Relaxed surfaces of Ta3Ti17C16Au11Pt (P-3m1)

Miller indices refer to the conventional cell with roughly a = 6.2 Å, c = 18.6 Å. A slab's termination, or an adsorbate's site, needn't be the most stable one. Unless it was free, the lattice is the bulk crystal's, which may come from another functional.

A (0001) slab (11 Au, 16 C, 1 Pt, 3 Ta and 17 Ti atoms), relaxed in RPBE with the first 24 atoms held:
48
Lattice="6.2449 0 0 -3.1225 5.4082 0 0 0 31.3906" pbc="T T F"
Au -1.549 2.711 6.191
Au 1.549 2.711 6.191
Au 0 5.394 6.191
Pt 0 0 6.301
Au 1.544 0.891 8.542
Au 4.701 0.891 8.542
Au 3.122 3.626 8.542
Au 0 3.605 8.569
Ti 0 1.789 10.69
Ti 3.122 1.803 10.687
Ti -1.573 4.514 10.69
Ti 1.573 4.514 10.69
C 0 0 11.769
C 3.122 0.006 11.765
C 1.567 2.701 11.765
C 4.678 2.701 11.765
Ti 1.573 0.908 13.127
Ti 4.672 0.908 13.127
Ta 0 3.605 13.13
Ti 3.122 3.592 13.127
C 0 1.802 14.338
C 3.122 1.803 14.333
C -1.562 4.507 14.338
C 1.562 4.507 14.338
Ta 0 0 15.61
Ti 3.122 0 15.609
Ti -1.561 2.704 15.609
Ti 1.561 2.704 15.609
C 1.56 0.901 16.872
C 4.685 0.901 16.872
C 0 3.605 16.878
C 3.122 3.607 16.872
Ti 0 1.817 18.087
Ta 3.122 1.803 18.088
Ti -1.549 4.5 18.087
Ti 1.549 4.5 18.087
C 0 0 19.456
C -1.557 2.706 19.456
C 1.557 2.706 19.456
C 0 5.404 19.456
Ti 1.549 0.894 20.514
Ti 4.696 0.894 20.514
Ti 0 3.605 20.509
Ti 3.122 3.619 20.514
Au 0 1.805 22.669
Au 3.122 1.803 22.656
Au -1.56 4.506 22.669
Au 1.56 4.506 22.669

A (0001) slab with H added as an adsorbate (11 Au, 16 C, 1 H, 1 Pt, 3 Ta and 17 Ti atoms), relaxed in RPBE with the first 24 atoms held:
49
Lattice="6.2449 0 0 -3.1225 5.4082 0 0 0 31.3906" pbc="T T F"
Au 0 1.804 6.228
Au 3.122 1.803 6.24
Au -1.561 4.506 6.228
Au 1.561 4.506 6.228
Ti 1.55 0.895 8.383
Ti 4.695 0.895 8.383
Ti 0 3.605 8.388
Ti 3.122 3.619 8.383
C 0 0 9.442
C -1.557 2.706 9.442
C 1.557 2.706 9.442
C 0 5.404 9.442
Ti 0 1.816 10.809
Ta 3.122 1.803 10.812
Ti -1.55 4.5 10.809
Ti 1.55 4.5 10.809
C 1.56 0.901 12.02
C 4.685 0.901 12.02
C 0 3.605 12.015
C 3.122 3.606 12.02
Ta 0 0 13.286
Ti 3.122 0 13.286
Ti -1.561 2.704 13.286
Ti 1.561 2.704 13.286
C 0 1.801 14.553
C 3.122 1.802 14.559
C -1.562 4.507 14.553
C 1.562 4.507 14.553
Ti 1.573 0.907 15.768
Ti 4.672 0.907 15.768
Ta 0 3.604 15.764
Ti 3.122 3.591 15.766
C 3.122 0.004 17.125
C 1.565 2.7 17.125
C 4.679 2.7 17.125
C 3.122 5.406 17.123
Ti 0 1.788 18.209
Ti 3.122 1.801 18.209
Ti -1.573 4.511 18.203
Ti 1.573 4.511 18.203
Au 0 3.608 20.332
Au 3.122 3.619 20.326
Au 1.54 0.888 20.369
Au 4.705 0.888 20.369
Au 1.65 2.804 22.743
Au 4.595 2.804 22.743
Pt 3.122 5.329 22.66
Au 0 5.37 22.707
H 0 1.553 23.083

A (0001) slab with H added as an adsorbate (11 Au, 16 C, 1 H, 1 Pt, 3 Ta and 17 Ti atoms), relaxed in RPBE with the first 24 atoms held:
49
Lattice="6.2449 0 0 -3.1225 5.4082 0 0 0 31.3906" pbc="T T F"
Au 0 1.804 6.228
Au 3.122 1.803 6.24
Au -1.561 4.506 6.228
Au 1.561 4.506 6.228
Ti 1.55 0.895 8.383
Ti 4.695 0.895 8.383
Ti 0 3.605 8.388
Ti 3.122 3.619 8.383
C 0 0 9.442
C -1.557 2.706 9.442
C 1.557 2.706 9.442
C 0 5.404 9.442
Ti 0 1.816 10.809
Ta 3.122 1.803 10.812
Ti -1.55 4.5 10.809
Ti 1.55 4.5 10.809
C 1.56 0.901 12.02
C 4.685 0.901 12.02
C 0 3.605 12.015
C 3.122 3.606 12.02
Ta 0 0 13.286
Ti 3.122 0 13.286
Ti -1.561 2.704 13.286
Ti 1.561 2.704 13.286
C 0 1.801 14.551
C 3.122 1.803 14.556
C -1.563 4.508 14.551
C 1.563 4.508 14.551
Ti 1.57 0.907 15.763
Ti 4.675 0.907 15.763
Ta 0 3.605 15.764
Ti 3.122 3.595 15.763
C 0 0 17.127
C 3.122 0.005 17.12
C 1.566 2.702 17.12
C 4.679 2.702 17.12
Ti 0 1.788 18.206
Ti 3.122 1.803 18.168
Ti -1.574 4.514 18.206
Ti 1.574 4.514 18.206
Au 0 3.605 20.33
Au 1.58 0.912 20.369
Au 4.665 0.912 20.369
Au 3.122 3.584 20.369
Pt 0 0 22.598
Au -1.543 2.714 22.727
Au 1.543 2.714 22.727
Au 0 5.388 22.727
H 0 0 24.147

A (0001) slab with OH added as an adsorbate (11 Au, 16 C, 1 H, 1 O, 1 Pt, 3 Ta and 17 Ti atoms), relaxed in RPBE with the first 24 atoms held:
50
Lattice="6.2449 0 0 -3.1225 5.4082 0 0 0 31.3906" pbc="T T F"
Au -1.549 2.711 6.191
Au 1.549 2.711 6.191
Au 0 5.394 6.191
Pt 0 0 6.301
Au 1.544 0.891 8.542
Au 4.701 0.891 8.542
Au 3.122 3.626 8.542
Au 0 3.605 8.569
Ti 0 1.789 10.69
Ti 3.122 1.803 10.687
Ti -1.573 4.514 10.69
Ti 1.573 4.514 10.69
C 0 0 11.769
C 3.122 0.006 11.765
C 1.567 2.701 11.765
C 4.678 2.701 11.765
Ti 1.573 0.908 13.127
Ti 4.672 0.908 13.127
Ta 0 3.605 13.13
Ti 3.122 3.592 13.127
C 0 1.802 14.338
C 3.122 1.803 14.333
C -1.562 4.507 14.338
C 1.562 4.507 14.338
Ta 0 0 15.604
Ti 3.123 0 15.605
Ti -1.561 2.704 15.605
Ti 1.561 2.705 15.607
C 1.561 0.902 16.868
C 4.685 0.901 16.869
C 0 3.606 16.873
C 3.122 3.606 16.868
Ti -0.003 1.814 18.08
Ta 3.126 1.801 18.079
Ti -1.549 4.501 18.075
Ti 1.55 4.505 18.081
C 0.002 0 19.442
C -1.557 2.711 19.441
C 1.557 2.707 19.439
C -0.003 5.403 19.441
Ti 1.549 0.895 20.502
Ti 4.697 0.896 20.548
Ti 0 3.606 20.493
Ti 3.123 3.621 20.502
Au 0.001 1.805 22.644
Au 3.13 1.8 22.629
Au -1.562 4.508 22.613
Au 1.561 4.511 22.643
O 1.539 2.714 24.31
H 1.498 2.729 25.283

A (0001) slab with OH added as an adsorbate (11 Au, 16 C, 1 H, 1 O, 1 Pt, 3 Ta and 17 Ti atoms), relaxed in RPBE with the first 24 atoms held:
50
Lattice="6.2449 0 0 -3.1225 5.4082 0 0 0 31.3906" pbc="T T F"
Au 0 1.804 6.228
Au 3.122 1.803 6.24
Au -1.561 4.506 6.228
Au 1.561 4.506 6.228
Ti 1.55 0.895 8.383
Ti 4.695 0.895 8.383
Ti 0 3.605 8.388
Ti 3.122 3.619 8.383
C 0 0 9.442
C -1.557 2.706 9.442
C 1.557 2.706 9.442
C 0 5.404 9.442
Ti 0 1.816 10.809
Ta 3.122 1.803 10.812
Ti -1.55 4.5 10.809
Ti 1.55 4.5 10.809
C 1.56 0.901 12.02
C 4.685 0.901 12.02
C 0 3.605 12.015
C 3.122 3.606 12.02
Ta 0 0 13.286
Ti 3.122 0 13.286
Ti -1.561 2.704 13.286
Ti 1.561 2.704 13.286
C 0 1.801 14.553
C 3.122 1.803 14.558
C -1.563 4.508 14.553
C 1.563 4.508 14.553
Ti 1.571 0.907 15.765
Ti 4.675 0.907 15.765
Ta 0 3.606 15.769
Ti 3.123 3.595 15.765
C 0 0.001 17.132
C 3.123 0.007 17.124
C 1.567 2.702 17.124
C 4.677 2.701 17.123
Ti 0 1.789 18.213
Ti 3.121 1.802 18.179
Ti -1.573 4.514 18.212
Ti 1.575 4.515 18.213
Au 0.007 3.611 20.331
Au 1.544 0.894 20.382
Au 4.696 0.913 20.375
Au 3.138 3.612 20.374
Pt 3.053 5.369 22.642
Au -1.522 2.726 22.707
Au 1.56 2.718 22.698
Au 0.004 5.4 22.698
O 0.042 0.027 24.63
H 2.358 5.012 24.979
